Relaxed point defects in Lu2Zr2O7 (C2/m)

Each is one defect in a periodic cell, named by the atoms that it adds and removes. Nearby atoms may have rearranged, and its site needn't be the most stable one. Unless it was free, the lattice is the bulk crystal's, which may come from another functional.

One O vacancy (Lu12O41Zr12, charge +1, atomic moments summing to 0.4 μB), loosely relaxed in r2SCAN:
65
Lattice="-0.978 9.2741 5.4508 -0.978 -9.2741 5.4508 10.2846 4.637 0.0316" pbc="T T T"
O 4.891 2.981 1.101
O 3.437 0.142 1.43
O 6.996 4.654 1.446
Zr 1.353 -0.009 2.181
Zr 4.818 4.635 2.188
O 9.762 5.035 2.466
O 6.308 -0.005 2.602
O 2.946 4.58 2.716
Zr 4.486 0.011 3.257
Zr 1.092 4.64 3.296
Zr 7.974 4.692 3.255
Zr 1.066 -4.745 3.351
O 2.261 -0.005 3.996
O 5.784 4.645 4.007
O 9.121 -0.066 4.077
O 9.188 9.28 4.061
O 4.446 -1.642 4.336
O 8.009 3.034 4.334
O 1.045 -3.057 4.358
O 7.874 -2.984 4.373
O 4.499 1.613 4.386
O 1.056 2.977 4.355
O 1.066 6.295 4.39
O 7.91 6.285 4.409
O 4.455 7.603 4.386
O 0.97 -6.341 4.608
Lu 2.602 -7.499 5.376
Lu 2.44 -1.779 5.444
Lu -0.975 -2.885 5.454
Lu 5.849 -2.87 5.451
Lu 9.191 -1.753 5.501
Lu 2.458 1.76 5.467
Lu -0.969 2.878 5.465
Lu 5.896 2.898 5.451
Lu -0.977 6.379 5.469
Lu 5.88 6.399 5.483
Lu 2.441 7.531 5.459
Lu 5.923 12.156 5.466
O 0.425 -1.648 6.521
O 7.21 -1.576 6.532
O 3.866 3.015 6.51
O 3.844 -2.984 6.554
O 0.449 1.667 6.574
O 7.297 1.677 6.555
O 3.789 6.295 6.603
O 0.409 7.615 6.606
O 7.284 7.634 6.566
O 7.317 10.929 6.584
O -0.848 -4.664 6.92
O 2.604 -0.02 6.883
O 5.999 4.642 6.909
O -0.826 4.611 6.955
Zr 0.398 -0.004 7.623
Zr 7.258 0.04 7.673
Zr 3.795 4.622 7.659
Zr 7.241 9.271 7.657
O -1.465 0.03 8.16
O 5.417 0.005 8.262
O 1.968 4.394 8.34
Zr 3.542 -0.041 8.714
Zr 6.954 4.633 8.734
O 1.36 0.004 9.446
O 4.771 4.628 9.469
O 3.545 1.634 9.795
O 6.956 2.983 9.826

One Lu vacancy (Lu11O42Zr12, charge -3), loosely relaxed in r2SCAN:
65
Lattice="-0.978 9.2741 5.4508 -0.978 -9.2741 5.4508 10.2846 4.637 0.0316" pbc="T T T"
O 4.828 2.96 1.133
O 1.681 1.765 1.261
O 3.636 -0.126 1.476
O 6.972 4.565 1.453
Zr 1.405 0.104 2.142
Zr 4.789 4.609 2.204
O -0.474 0.005 2.699
O 6.39 0.099 2.795
O 2.963 4.633 2.858
Zr 1.102 -4.679 3.271
Zr 4.523 -0.013 3.297
Zr 1.053 4.588 3.271
Zr 7.958 4.657 3.266
O 9.3 0.184 3.892
O 2.309 -0.014 4.016
O 5.755 4.631 4.015
O 9.152 9.243 4.069
O 7.569 -2.898 4.194
O 4.433 1.677 4.343
O 1.001 2.906 4.329
O 4.55 7.568 4.313
O 4.462 -1.636 4.411
O 7.937 3.058 4.423
O 1.059 6.213 4.405
O 7.929 6.246 4.429
O 1.172 -3.145 4.558
Lu -0.972 -2.957 5.441
Lu 2.425 1.743 5.435
Lu 5.866 2.866 5.447
Lu -0.977 6.399 5.444
Lu 2.453 -7.54 5.472
Lu 5.859 -2.908 5.476
Lu 2.444 -1.748 5.489
Lu -0.976 2.873 5.455
Lu 5.917 6.364 5.474
Lu 2.462 7.466 5.471
Lu 5.881 12.111 5.465
O 7.155 1.451 6.336
O 0.395 7.753 6.418
O 0.391 -1.559 6.519
O 0.441 1.635 6.526
O 3.775 3.026 6.527
O 7.291 10.88 6.548
O 3.792 -3.026 6.569
O 3.972 6.34 6.556
O 7.288 7.583 6.587
O 6.85 -1.813 6.936
O 2.635 0.023 6.923
O -0.83 4.609 6.85
O 5.998 4.585 6.903
O -0.931 -4.435 7.036
Zr 7.257 -0.081 7.625
Zr 3.746 4.676 7.618
Zr 0.387 0.038 7.679
Zr 7.281 9.248 7.674
O 1.861 5.067 7.841
O 8.804 4.704 8.225
O 5.468 0.337 8.398
Zr 3.599 -0.013 8.748
Zr 6.91 4.727 8.759
O 0.589 2.882 9.429
O 1.369 -0.095 9.486
O 4.612 4.512 9.452
O 3.503 1.55 9.928
O 6.944 3.092 9.912

One Lu vacancy (Lu11O42Zr12, charge -2, atomic moments summing to 0.9 μB), relaxed in r2SCAN:
65
Lattice="-0.978 9.2741 5.4508 -0.978 -9.2741 5.4508 10.2846 4.637 0.0316" pbc="T T T"
O 4.839 2.958 1.128
O 1.687 1.779 1.219
O 3.624 -0.097 1.467
O 6.968 4.575 1.456
Zr 1.396 0.099 2.14
Zr 4.785 4.603 2.211
O -0.478 0.027 2.669
O 6.385 0.086 2.79
O 2.965 4.617 2.866
Zr 1.084 -4.675 3.273
Zr 4.52 -0.009 3.295
Zr 1.06 4.596 3.28
Zr 7.953 4.653 3.271
O 9.289 0.161 3.9
O 2.297 -0.009 4.002
O 5.76 4.628 4.02
O 9.153 9.252 4.067
O 7.552 -2.892 4.232
O 0.997 2.905 4.321
O 4.547 7.563 4.315
O 4.446 -1.636 4.408
O 4.437 1.67 4.351
O 7.942 3.05 4.418
O 1.059 6.224 4.411
O 7.924 6.256 4.414
O 1.151 -3.133 4.541
Lu -0.971 -2.958 5.44
Lu 2.426 1.752 5.436
Lu 5.865 2.867 5.449
Lu -0.973 6.393 5.45
Lu 2.492 -7.551 5.458
Lu 5.809 -2.914 5.485
Lu 2.43 -1.745 5.483
Lu -0.977 2.873 5.455
Lu 5.917 6.369 5.475
Lu 2.467 7.469 5.474
Lu 5.888 12.115 5.471
O 7.173 1.477 6.367
O 0.4 7.742 6.446
O 0.377 -1.558 6.523
O 0.441 1.644 6.534
O 3.783 3.03 6.527
O 7.298 10.894 6.549
O 3.778 -3.024 6.576
O 3.966 6.337 6.562
O 7.292 7.579 6.596
O 6.871 -1.818 6.908
O 2.622 0.02 6.919
O -0.83 4.613 6.853
O 6.009 4.587 6.919
O -0.921 -4.453 7.031
Zr 7.283 -0.066 7.626
Zr 3.752 4.674 7.622
Zr 0.392 0.041 7.675
Zr 7.275 9.255 7.668
O 1.865 5.032 7.877
O 8.806 4.731 8.257
O 5.469 0.273 8.363
Zr 3.592 -0.027 8.74
Zr 6.922 4.71 8.759
O 0.566 2.864 9.442
O 1.383 -0.092 9.48
O 4.64 4.54 9.461
O 3.526 1.564 9.895
O 6.947 3.077 9.887

One Zr vacancy (Lu12O42Zr11, charge -4), loosely relaxed in r2SCAN:
65
Lattice="-0.978 9.2741 5.4508 -0.978 -9.2741 5.4508 10.2846 4.637 0.0316" pbc="T T T"
O 4.807 3.116 1.076
O 3.707 -0.004 1.312
O 1.672 2.485 1.351
O 6.997 4.679 1.403
Zr 4.844 4.743 2.193
O -0.446 0.146 2.486
O 2.991 4.971 2.742
O 6.296 -0.081 2.948
Zr 1.09 -4.654 3.189
Zr 4.264 -0.035 3.231
Zr 1.128 4.601 3.158
Zr 8.151 4.678 3.16
O 9.158 0.035 4.037
O 5.697 4.644 4.028
O 9.144 9.212 4.012
O 0.931 6.341 4.132
O 4.429 -1.81 4.207
O 2.439 -0.025 4.239
O 4.463 1.716 4.236
O 7.946 3.002 4.305
O 7.986 -3.035 4.441
O 7.884 6.294 4.369
O 4.509 7.641 4.432
O 1.115 -3.184 4.516
O 1.115 3.172 4.527
Lu 5.893 -2.837 5.406
Lu 2.452 -1.759 5.444
Lu 2.444 1.726 5.423
Lu 9.31 1.797 5.439
Lu 5.883 2.875 5.355
Lu -0.888 -6.339 5.538
Lu -0.904 6.31 5.518
Lu 5.866 6.348 5.453
Lu 9.292 7.486 5.454
Lu 5.878 12.167 5.499
Lu 2.316 -7.438 5.609
Lu 2.292 7.45 5.569
O 0.413 -1.595 6.484
O 7.213 -1.542 6.518
O 0.398 1.599 6.493
O 7.245 1.714 6.548
O 3.921 2.907 6.544
O 3.784 6.137 6.474
O 3.971 -2.843 6.604
O 7.201 7.565 6.616
O 7.177 10.84 6.588
O 0.65 6.87 6.752
O -0.941 -4.51 6.871
O -0.952 4.511 6.882
O 6.013 4.606 6.923
O 2.566 0.006 7.006
Zr 0.4 -0.001 7.647
Zr 3.828 4.55 7.629
Zr 7.207 0.069 7.652
Zr 7.127 9.216 7.721
O 8.779 4.588 8.102
O 5.347 0.097 8.228
O 2.01 4.341 8.284
Zr 3.473 0.022 8.838
Zr 6.965 4.613 8.774
O 1.268 0.006 9.499
O 4.796 4.626 9.457
O -0.054 2.871 9.592
O 3.493 1.688 9.878
O 6.972 3 9.914

One interstitial O atom (Lu12O43Zr12, charge -1, atomic moments summing to 0.9 μB), loosely relaxed in r2SCAN:
67
Lattice="-0.978 9.2741 5.4508 -0.978 -9.2741 5.4508 10.2846 4.637 0.0316" pbc="T T T"
O 1.4 1.6 1.027
O 4.873 2.915 1.086
O 6.977 4.603 1.438
O 3.561 -0.024 1.461
Zr 1.364 -0.015 2.16
Zr 4.781 4.575 2.161
O 6.352 0.088 2.718
O 2.927 4.5 2.731
O 9.784 4.592 2.733
Zr 1.049 4.617 3.222
Zr 1.083 -4.494 3.3
Zr 4.497 0.036 3.288
Zr 7.918 4.616 3.268
O 2.286 0.021 4.011
O 9.185 -0.02 4.001
O 5.724 4.635 3.993
O 9.127 9.27 3.98
O 7.653 -2.882 4.11
O 4.407 1.701 4.343
O 7.853 2.953 4.333
O 4.446 7.578 4.346
O 1.21 -6.08 4.448
O 0.946 -2.846 4.405
O 4.457 -1.585 4.429
O 0.997 2.984 4.355
O 1.059 6.244 4.359
O 7.902 6.276 4.352
Lu 9.337 -1.956 5.189
Lu 2.454 -7.533 5.432
Lu 5.861 -2.932 5.399
Lu -0.963 6.385 5.412
Lu 5.876 6.382 5.443
Lu 5.9 12.139 5.42
Lu 2.436 -1.724 5.485
Lu 2.39 1.763 5.464
Lu 5.858 2.86 5.454
Lu 2.458 7.481 5.468
Lu 9.277 7.531 5.46
Lu 9.218 1.823 5.606
O 7.111 1.387 6.391
O 3.777 -3.068 6.5
O 7.386 -1.861 6.514
O 0.336 1.613 6.534
O 7.264 7.638 6.535
O 7.304 10.892 6.487
O 3.814 2.98 6.571
O 3.905 6.294 6.562
O 0.43 7.586 6.556
O 0.468 -1.772 6.81
O -0.877 -4.661 6.863
O 2.481 0.006 6.9
O -0.831 4.638 6.892
O 6.055 4.623 6.886
O 8.698 3.725 7.186
Zr 7.24 -0.195 7.56
Zr 7.248 9.279 7.641
Zr 3.85 4.638 7.656
Zr 0.166 0.076 7.765
O 5.347 -0.246 8.086
O 1.966 4.847 8.153
Zr 7.222 4.683 8.633
Zr 3.493 -0.054 8.69
O -1.255 0.888 9.017
O 1.348 -0.037 9.486
O 4.731 4.568 9.474
O 3.54 1.599 9.774
O 7.05 3.124 9.833

One interstitial Lu atom (Lu13O42Zr12, charge +3), relaxed in r2SCAN:
67
Lattice="-0.978 9.2741 5.4508 -0.978 -9.2741 5.4508 10.2846 4.637 0.0316" pbc="T T T"
O 1.561 1.73 1.058
O 4.835 3.014 1.053
O 3.618 -0.018 1.45
O 7.009 4.661 1.459
Zr 1.398 0.059 2.128
Zr 4.807 4.675 2.195
O 9.825 5.053 2.551
O 2.954 4.579 2.746
Zr 1.029 -4.649 3.224
O 6.395 0.627 3.158
Zr 8.058 4.725 3.229
Zr 4.438 -0.031 3.318
Zr 1.098 4.582 3.297
O 2.307 -0.057 3.986
O 9.186 -0.039 4.024
O 5.864 4.415 3.955
O 9.117 9.228 4.002
O 8.293 2.955 4.148
O 4.5 -1.735 4.269
O 4.523 7.346 4.257
O 7.861 -2.91 4.367
O 0.989 2.987 4.438
O 1.035 6.207 4.394
O 1.079 -3.101 4.472
O 7.88 6.244 4.479
O 4.303 1.549 4.555
Lu 6.262 2.338 4.596
Lu 2.475 -7.519 5.429
Lu -0.913 -6.437 5.416
Lu 9.258 11.03 5.413
Lu -0.825 -2.895 5.462
Lu 5.872 -2.888 5.486
Lu 2.453 -1.77 5.457
Lu 5.888 6.206 5.511
Lu 2.42 7.458 5.485
Lu 9.256 7.518 5.522
Lu 2.369 1.78 5.558
Lu 5.836 12.175 5.561
O 0.329 7.735 6.423
O 7.058 1.605 6.488
O 7.282 10.959 6.535
O 3.888 -2.912 6.609
O 7.351 -1.809 6.636
O 0.442 -1.622 6.581
O 0.331 1.621 6.614
O 3.953 6.435 6.611
O 7.068 7.664 6.651
O -0.877 -4.642 6.882
O 2.574 -0.033 6.935
O 3.594 3.021 6.908
O -0.979 4.657 6.874
O 5.934 4.49 7.059
Zr 7.352 -0.149 7.592
Zr 0.4 -0.007 7.707
Zr 3.677 4.872 7.741
Zr 7.188 9.336 7.683
Lu 5.338 2.226 7.853
O 1.781 5.099 7.916
O 5.378 0.071 7.955
O -1.395 -0.098 8.481
Zr 3.525 -0.252 8.722
Zr 6.987 4.728 8.758
O 1.49 -0.044 9.504
O 6.715 2.819 9.514
O 4.701 4.614 9.515
O 3.832 1.581 9.586
O 0.152 2.935 9.681

One interstitial Lu atom (Lu13O42Zr12, charge +2, atomic moments summing to 0.6 μB), loosely relaxed in r2SCAN:
67
Lattice="-0.978 9.2741 5.4508 -0.978 -9.2741 5.4508 10.2846 4.637 0.0316" pbc="T T T"
O 1.581 1.697 1.033
O 4.83 3.019 1.014
O 3.647 -0.036 1.434
O 7.008 4.648 1.443
Zr 1.408 0.039 2.118
Zr 4.82 4.657 2.182
Zr 8.157 0.083 2.254
O 9.825 4.996 2.523
O 2.984 4.575 2.803
Zr 1.032 -4.625 3.241
O 6.413 0.622 3.215
Zr 8.05 4.715 3.227
Zr 4.455 0.017 3.306
Zr 1.115 4.578 3.302
O 2.285 -0.065 3.981
O 9.192 -0.05 4.032
O 5.863 4.477 3.951
O 9.125 9.235 4.02
O 8.272 3.002 4.227
O 7.83 -2.864 4.339
O 4.501 -1.663 4.32
O 4.539 7.375 4.267
O 4.218 1.66 4.406
O 0.977 2.988 4.444
O 1.029 6.223 4.374
O 1.039 -3.091 4.495
O 7.894 6.263 4.459
Lu 6.191 2.422 4.713
Lu 2.507 -7.541 5.39
Lu -0.896 -6.466 5.405
Lu 2.437 -1.773 5.448
Lu 9.248 11.045 5.395
Lu -0.886 -2.923 5.5
Lu 5.869 -2.87 5.487
Lu 2.358 1.768 5.546
Lu 5.896 6.208 5.509
Lu 2.429 7.448 5.474
Lu 9.247 7.532 5.534
Lu 5.844 12.159 5.514
O 0.35 7.706 6.429
O 7.239 1.532 6.494
O 7.286 10.972 6.544
O 3.868 -2.928 6.599
O 0.414 -1.66 6.618
O 0.308 1.599 6.592
O 3.942 6.368 6.563
O 7.074 7.694 6.637
O 7.385 -1.868 6.663
O -0.828 -4.725 6.898
O 2.555 -0.046 6.915
O -0.96 4.673 6.886
O 3.472 3.005 6.973
O 5.961 4.455 7.016
Zr 7.372 -0.194 7.609
Zr 0.384 -0.023 7.701
Lu 5.4 2.235 7.723
Zr 3.662 4.839 7.75
O 5.38 0.058 7.903
O 1.8 5.212 8.022
O -1.389 -0.04 8.545
Zr 3.534 -0.241 8.702
Zr 6.976 4.745 8.769
O 1.48 -0.073 9.483
O 6.702 2.815 9.5
O 4.707 4.639 9.514
O 3.772 1.546 9.625
O 0.173 2.939 9.671

One interstitial Zr atom (Lu12O42Zr13, charge +4), loosely relaxed in r2SCAN:
67
Lattice="-0.978 9.2741 5.4508 -0.978 -9.2741 5.4508 10.2846 4.637 0.0316" pbc="T T T"
Lu 6.787 2.89 0.29
O 1.375 1.683 1.121
O 4.778 3.014 1.066
O 3.528 0.008 1.476
O 6.963 4.666 1.501
Zr 1.351 0.012 2.214
Zr 4.733 4.706 2.183
O 2.828 4.656 2.478
O -0.495 -0.007 2.787
O 6.348 0.323 2.758
Zr 1.058 -4.682 3.203
Zr 4.49 0.028 3.283
Zr 1.062 4.624 3.265
Zr 7.939 4.667 3.32
O 9.186 -0.002 3.998
O 5.7 4.647 4.005
O 9.148 9.217 4.003
O 2.298 0.02 4.058
O 1.019 -6.326 4.302
O 1.096 -3.038 4.323
O 7.837 -2.915 4.31
O 4.479 -1.692 4.278
O 4.408 7.369 4.297
O 4.363 1.688 4.411
O 1.082 3.032 4.43
O 1.056 6.232 4.386
O 7.866 6.314 4.39
O 7.916 2.985 4.456
Lu 5.899 2.882 5.237
Lu -0.845 -2.869 5.353
Lu 5.837 -2.905 5.443
Lu 2.454 -1.765 5.429
Lu 9.308 -1.768 5.423
Lu 2.331 -7.495 5.529
Lu 2.408 1.737 5.504
Lu 5.894 6.371 5.501
Lu 2.39 7.492 5.522
Lu 9.298 7.501 5.502
Lu 9.309 11.023 5.457
O 0.429 -1.627 6.523
O 0.37 7.665 6.518
O 3.884 -2.912 6.575
O 7.285 -1.816 6.59
O 0.356 1.575 6.569
O 7.24 7.617 6.626
O 7.355 10.995 6.572
O 3.909 6.415 6.65
O -0.985 -4.576 6.842
O 6.829 1.637 6.831
O 4.033 2.857 6.847
O -0.883 4.652 6.842
O 6.024 4.551 6.94
O 2.583 -0.049 6.953
Zr 7.328 -0.205 7.634
Zr 0.386 -0.032 7.674
Zr 3.759 4.79 7.688
Zr 7.222 9.312 7.652
O 1.885 4.522 7.879
O 5.376 0.039 8.244
Zr 5.341 2.087 8.226
O -1.379 -0.163 8.53
Zr 7.019 4.745 8.714
Zr 3.418 -0.255 8.77
O 1.447 0.025 9.524
O 4.743 4.509 9.458
O 3.855 1.605 9.626
O 6.708 2.825 9.566

One interstitial Zr atom (Lu12O42Zr13, charge +3, atomic moments summing to 0.8 μB), loosely relaxed in r2SCAN:
67
Lattice="-0.978 9.2741 5.4508 -0.978 -9.2741 5.4508 10.2846 4.637 0.0316" pbc="T T T"
Lu 6.796 2.842 0.199
O 1.397 1.664 1.102
O 4.797 2.975 1.064
O 3.534 -0.008 1.461
O 6.959 4.63 1.472
Zr 1.354 -0.002 2.189
Zr 4.759 4.657 2.175
O 2.875 4.601 2.577
O 6.324 0.206 2.705
O 9.766 4.654 2.718
Zr 0.989 -4.633 3.264
Zr 4.478 -0.036 3.281
Zr 1.076 4.601 3.281
Zr 7.933 4.652 3.294
O 2.29 -0.02 4.035
O 9.117 -0.014 4.031
O 5.71 4.622 4.007
O 9.158 9.204 4.035
O 1.024 -6.289 4.337
O 4.447 -1.766 4.254
O 4.514 7.476 4.326
O 0.958 -2.998 4.386
O 7.794 -2.915 4.367
O 1.079 2.998 4.42
O 7.902 2.975 4.404
O 1.066 6.229 4.379
O 7.885 6.289 4.391
O 4.415 1.591 4.453
Lu 5.907 2.842 5.285
Lu 2.411 -1.796 5.427
Lu 9.294 -1.787 5.45
Lu 2.363 -7.51 5.488
Lu -0.968 -2.881 5.451
Lu 5.827 -2.926 5.454
Lu 2.434 1.726 5.491
Lu -0.975 2.841 5.485
Lu 5.899 6.334 5.493
Lu 2.416 7.492 5.497
Lu 9.308 11.01 5.456
O 0.385 7.652 6.5
O 7.318 10.892 6.503
O 3.847 -2.957 6.564
O 7.215 -1.762 6.598
O 0.371 -1.646 6.571
O 0.42 1.593 6.555
O 3.929 6.378 6.583
O 7.267 7.513 6.682
O 7.07 1.679 6.8
O 3.843 2.959 6.799
O -0.942 -4.654 6.878
O 2.59 -0.074 6.921
O -0.89 4.62 6.87
O 6.02 4.429 6.972
Zr 7.211 9.249 7.647
Zr 7.326 -0.15 7.657
Zr 0.419 -0.017 7.664
Zr 3.697 4.8 7.696
O 1.84 4.859 8.078
O 5.388 0.202 8.195
Zr 5.372 2.272 8.184
O -1.329 0.123 8.507
Zr 3.458 -0.17 8.746
Zr 7.058 4.777 8.718
O 4.766 4.424 9.415
O 1.45 -0.005 9.507
O 3.711 1.673 9.578
O 6.891 2.92 9.582

O in place of one Lu atom (Lu11O43Zr12, charge +1, atomic moments summing to 1.7 μB), loosely relaxed in r2SCAN:
66
Lattice="-0.978 9.2741 5.4508 -0.978 -9.2741 5.4508 10.2846 4.637 0.0316" pbc="T T T"
O 1.756 1.899 1.036
O 4.93 2.973 1.065
O 3.648 -0.017 1.434
O 6.938 4.703 1.508
Zr 1.365 0.208 2.072
Zr 4.757 4.568 2.245
O 9.746 4.797 2.504
O 6.383 -0.035 2.93
O 2.955 4.457 2.92
Zr 4.475 -0.003 3.297
Zr 1.061 4.592 3.305
Zr 7.963 4.604 3.31
Zr 1.003 -4.732 3.36
O 2.22 0.054 3.944
O 9.211 0.059 3.985
O 5.76 4.62 4.043
O 9.046 9.331 4.122
O 0.908 2.911 4.32
O 4.543 7.547 4.34
O 4.312 -1.659 4.381
O 4.431 1.653 4.378
O 7.908 2.953 4.398
O 7.943 6.22 4.446
O 1.024 -3.114 4.51
O 7.719 -2.778 4.534
O 1.06 6.202 4.466
Lu 2.311 -1.708 5.439
Lu 2.408 1.8 5.439
O 8.368 -2.027 5.474
Lu 9.288 1.698 5.52
Lu 5.834 2.888 5.463
Lu -0.94 6.436 5.536
Lu 5.916 6.372 5.497
Lu 2.493 7.486 5.46
Lu 9.277 7.53 5.539
Lu 5.943 12.178 5.486
Lu 5.543 -2.88 5.571
O 7.359 -1.699 6.376
O 0.296 -1.501 6.532
O 3.811 3.06 6.545
O 0.434 7.811 6.479
O 3.629 -3.052 6.586
O 0.439 1.726 6.608
O 3.909 6.293 6.594
O 7.255 7.655 6.612
O 7.312 11.019 6.641
O 7.182 1.75 6.71
O 2.575 0.033 6.881
O -0.822 4.668 6.935
O 6.068 4.609 6.976
O -0.983 -4.508 7.051
Zr 0.407 0.095 7.701
Zr 7.306 0.102 7.71
Zr 3.774 4.672 7.689
Zr 7.237 9.327 7.703
O 5.429 -0.573 7.754
O 1.921 4.755 8.241
O -1.434 0.218 8.432
Zr 3.665 -0.146 8.626
Zr 6.983 4.632 8.759
O 1.502 -0.086 9.434
O 4.811 4.755 9.529
O 0.351 2.689 9.56
O 3.805 1.495 9.757
O 6.953 2.985 9.783
Lu 1.7 1.659 10.858

O in place of one Lu atom (Lu11O43Zr12, charge +3), loosely relaxed in r2SCAN:
66
Lattice="-0.978 9.2741 5.4508 -0.978 -9.2741 5.4508 10.2846 4.637 0.0316" pbc="T T T"
O 4.895 3.011 1.021
O 1.803 1.857 1.065
O 3.646 0 1.423
O 6.923 4.701 1.512
Zr 1.362 0.189 2.083
Zr 8.212 0.074 2.266
Zr 4.736 4.571 2.254
O 9.73 4.811 2.476
O 6.404 -0.057 2.987
O 2.966 4.389 3.02
Zr 1.045 -4.787 3.335
Zr 4.476 -0.018 3.304
Zr 1.064 4.553 3.338
Zr 7.95 4.584 3.307
O 2.23 0.043 3.943
O 9.228 0.043 4.048
O 5.776 4.603 4.049
O 9.054 9.308 4.145
O 0.867 2.832 4.318
O 4.538 7.515 4.314
O 4.296 -1.669 4.385
O 4.446 1.633 4.395
O 7.917 2.919 4.385
O 0.991 -3.139 4.515
O 7.713 -2.758 4.509
O 1.048 6.19 4.469
O 7.942 6.201 4.458
O 8.348 -1.944 5.379
Lu 2.302 -1.714 5.441
Lu 2.44 1.795 5.433
Lu 5.843 2.88 5.473
Lu -0.95 6.443 5.538
Lu 5.912 6.367 5.494
Lu 2.487 7.481 5.454
Lu 9.239 7.535 5.541
Lu 5.923 12.178 5.469
Lu 5.534 -2.865 5.592
Lu 9.285 1.714 5.573
O 7.358 -1.609 6.284
O 0.291 -1.464 6.526
O 3.799 3.085 6.547
O 0.454 7.779 6.493
O 3.604 -3.038 6.611
O 0.481 1.828 6.648
O 3.918 6.327 6.607
O 7.234 7.688 6.602
O 7.223 1.755 6.718
O 7.301 11.027 6.652
O 2.566 0.04 6.865
O 6.054 4.611 6.976
O -0.842 4.66 6.959
O -0.955 -4.513 7.078
O 5.442 -0.579 7.743
Zr 0.408 0.135 7.714
Zr 7.312 0.101 7.727
Zr 3.795 4.698 7.697
O 1.944 4.869 8.292
O -1.441 0.241 8.392
Zr 3.666 -0.166 8.613
Zr 6.979 4.627 8.758
O 1.498 -0.11 9.423
O 0.401 2.612 9.374
O 4.826 4.762 9.536
O 3.79 1.473 9.752
O 6.949 2.974 9.779
Lu 1.679 1.676 10.813

O in place of one Lu atom (Lu11O43Zr12, charge -1), loosely relaxed in r2SCAN:
66
Lattice="-0.978 9.2741 5.4508 -0.978 -9.2741 5.4508 10.2846 4.637 0.0316" pbc="T T T"
O 4.882 2.971 1.088
O 1.755 1.819 1.224
O 3.663 -0.094 1.477
O 6.946 4.643 1.515
Zr 1.401 0.176 2.124
Zr 4.768 4.569 2.258
O 9.788 4.681 2.688
O 6.401 0.044 2.9
O 2.963 4.523 2.926
Zr 1.091 -4.698 3.292
Zr 4.502 -0.004 3.315
Zr 1.054 4.581 3.271
Zr 7.967 4.597 3.32
O 9.289 0.154 3.899
O 2.276 0.032 4.014
O 5.747 4.606 4.064
O 9.058 9.309 4.051
O 0.932 2.924 4.328
O 4.508 7.521 4.331
O 4.367 -1.652 4.412
O 4.443 1.666 4.403
O 1.054 6.193 4.425
O 7.912 6.253 4.396
O 7.639 -2.796 4.474
O 7.906 2.976 4.455
O 1.129 -3.174 4.616
Lu 2.523 -7.555 5.443
Lu 2.401 1.789 5.442
Lu -0.948 -2.961 5.464
Lu 2.358 -1.712 5.486
Lu 5.838 2.89 5.505
Lu -0.946 6.431 5.483
Lu 5.914 6.375 5.485
Lu 2.464 7.473 5.487
Lu 9.266 7.535 5.495
Lu 5.902 12.151 5.496
Lu 5.603 -2.922 5.557
O 8.384 -2.213 5.578
O 0.394 7.836 6.384
O 7.291 -1.812 6.486
O 0.39 1.658 6.516
O 3.69 -3.035 6.625
O 0.317 -1.514 6.559
O 3.766 3.088 6.554
O 3.982 6.347 6.588
O 7.264 7.623 6.604
O 7.312 10.996 6.604
O 7.179 1.669 6.652
O 2.56 0.054 6.922
O -0.831 4.645 6.853
O -0.948 -4.518 7.006
O 6.043 4.62 6.992
Zr 7.303 0.004 7.633
Zr 0.39 0.097 7.703
Zr 3.72 4.73 7.666
Zr 7.267 9.314 7.679
O 5.39 -0.47 7.859
O 1.854 5.144 7.905
O -1.471 0.197 8.384
Zr 3.614 -0.123 8.689
Zr 6.942 4.698 8.799
O 0.66 2.851 9.374
O 1.437 -0.087 9.473
O 4.688 4.696 9.524
O 3.756 1.477 9.831
O 6.921 3.034 9.809

O in place of one Lu atom (Lu11O43Zr12, charge -3), loosely relaxed in r2SCAN:
66
Lattice="-0.978 9.2741 5.4508 -0.978 -9.2741 5.4508 10.2846 4.637 0.0316" pbc="T T T"
O 1.249 1.408 0.51
O 4.824 2.993 1.139
O 3.558 -0.094 1.448
O 6.963 4.603 1.443
O 1.888 2.141 1.696
Zr 1.352 0.091 2.105
Zr 4.764 4.643 2.199
O -0.473 0.044 2.745
O 6.351 0.125 2.778
O 2.962 4.691 2.912
Zr 1.112 -4.616 3.221
Zr 4.478 0.012 3.269
Zr 1.039 4.598 3.252
Zr 7.928 4.656 3.261
O 9.301 0.177 3.879
O 2.274 0.008 3.987
O 5.748 4.631 4.002
O 9.111 9.246 4.046
O 7.51 -2.885 4.135
O 4.52 7.534 4.263
O 4.428 -1.615 4.377
O 4.407 1.673 4.357
O 0.978 2.964 4.375
O 7.914 3.04 4.386
O 7.902 6.248 4.416
O 0.999 6.252 4.361
O 1.151 -3.087 4.5
Lu 5.826 -2.888 5.445
Lu 2.393 1.758 5.434
Lu 5.841 2.874 5.437
Lu 2.459 -7.515 5.453
Lu 2.419 -1.719 5.466
Lu 9.295 1.681 5.456
Lu 5.891 6.375 5.459
Lu 2.414 7.458 5.473
Lu 9.279 7.517 5.48
Lu 9.268 11.03 5.456
Lu 5.854 12.126 5.474
O 7.162 1.504 6.352
O 3.766 -3.004 6.542
O 0.367 -1.571 6.508
O 0.397 1.627 6.524
O 3.732 3.057 6.517
O 0.361 7.684 6.491
O 3.97 6.396 6.559
O 7.249 7.614 6.557
O 7.271 10.91 6.569
O -0.87 4.615 6.825
O 6.851 -1.786 6.879
O 2.592 0.035 6.913
O 5.96 4.594 6.886
O -0.946 -4.447 7.011
Zr 7.234 -0.061 7.607
Zr 3.708 4.714 7.596
Zr 0.355 0.022 7.668
O 1.821 5.169 7.713
Zr 7.251 9.262 7.673
O 8.768 4.708 8.21
O 5.411 0.331 8.316
Zr 3.559 -0.031 8.739
Zr 6.874 4.725 8.738
O 0.751 3.012 9.413
O 4.554 4.508 9.436
O 1.348 -0.097 9.469
O 6.905 3.101 9.909
O 3.501 1.49 9.994
